Relaxed surfaces of Y2InN (Cmcm)

Miller indices refer to the conventional cell with roughly a = 3.5 Å, b = 19.3 Å, c = 4.9 Å. A slab's termination, or an adsorbate's site, needn't be the most stable one. Unless it was free, the lattice is the bulk crystal's, which may come from another functional.

A (001) slab (5 In, 5 N and 10 Y atoms, net moment 2.6 μB), relaxed in r2SCAN:
20
Lattice="3.5347 0 0 -1.7673 9.6263 0 0 0 24.9447" pbc="T T F"
In 1.767 0.692 7.445
Y 1.767 4.123 7.691
N 0 5.771 7.686
Y 1.767 7.422 7.704
Y 0 2.2 9.995
N 1.767 3.902 10.001
Y 0 5.563 10.088
In 0 8.851 10.054
In 1.767 0.828 12.472
Y 1.767 4.055 12.472
N 0 5.748 12.472
Y 1.767 7.429 12.472
Y 0 2.2 14.95
N 1.767 3.902 14.944
Y 0 5.563 14.856
In 0 8.851 14.891
Y 1.767 7.422 17.24
Y 1.767 4.123 17.254
N 0 5.771 17.258
In 1.767 0.692 17.5

A (001) slab (10 In, 10 N and 20 Y atoms, net moment 5.7 μB), relaxed in r2SCAN:
40
Lattice="3.5347 0 0 0 19.2527 0 0 0 27.3559" pbc="T T F"
In 1.767 18.682 7.494
Y 0 5.47 7.745
Y 0 2.204 7.758
N 1.767 3.884 7.758
In 0 10.307 9.868
Y 0 16.962 9.85
N 0 5.78 10.027
Y 0 13.689 10.031
N 1.767 15.26 10.013
In 1.767 0.816 10.117
Y 1.767 7.463 10.065
Y 1.767 4.071 10.159
N 0 13.52 12.348
Y 1.767 11.804 12.38
Y 1.767 15.182 12.41
In 1.767 18.411 12.425
Y 0 2.219 12.526
N 1.767 3.91 12.542
Y 0 5.58 12.548
In 0 8.821 12.489
Y 0 13.673 14.808
N 1.767 15.343 14.814
Y 0 17.034 14.83
In 1.767 0.842 14.931
Y 1.767 4.071 14.946
In 0 10.432 14.867
N 0 5.732 15.008
Y 1.767 7.448 14.976
Y 1.767 15.181 17.197
In 1.767 18.437 17.239
N 1.767 3.992 17.343
Y 0 5.564 17.325
Y 1.767 11.79 17.291
N 0 13.472 17.329
Y 0 2.29 17.506
In 0 8.946 17.488
Y 0 13.782 19.611
N 1.767 15.368 19.598
Y 0 17.049 19.598
In 1.767 0.57 19.862

A (001) slab with N2Y4 beyond the crystal's formula (8 In, 10 N and 20 Y atoms, net moment 3.7 μB), relaxed in r2SCAN:
38
Lattice="3.5347 0 0 0 19.2527 0 0 0 24.9447" pbc="T T F"
In 1.767 0.689 7.472
Y 1.767 4.067 7.716
N 0 5.76 7.699
Y 0 13.837 7.671
N 1.767 15.435 7.689
Y 0 17.097 7.737
Y 1.767 7.309 7.793
In 0 8.924 9.944
Y 0 2.189 10.007
N 1.767 3.872 10.022
Y 1.767 11.799 9.992
N 0 13.465 9.953
Y 0 5.55 10.098
Y 1.767 15.189 10.097
In 1.767 18.466 10.082
In 1.767 0.817 12.472
Y 1.767 4.045 12.472
N 0 5.776 12.472
Y 1.767 7.457 12.472
In 0 10.439 12.472
Y 0 13.665 12.472
N 1.767 15.328 12.472
Y 0 17.024 12.472
Y 0 5.55 14.847
Y 1.767 15.189 14.848
Y 0 2.189 14.938
N 1.767 3.872 14.923
In 1.767 18.466 14.863
In 0 8.924 15.001
Y 1.767 11.799 14.952
N 0 13.465 14.992
Y 1.767 4.067 17.228
N 0 5.76 17.245
Y 1.767 7.309 17.152
Y 0 17.097 17.208
Y 0 13.837 17.274
N 1.767 15.435 17.255
In 1.767 0.689 17.473
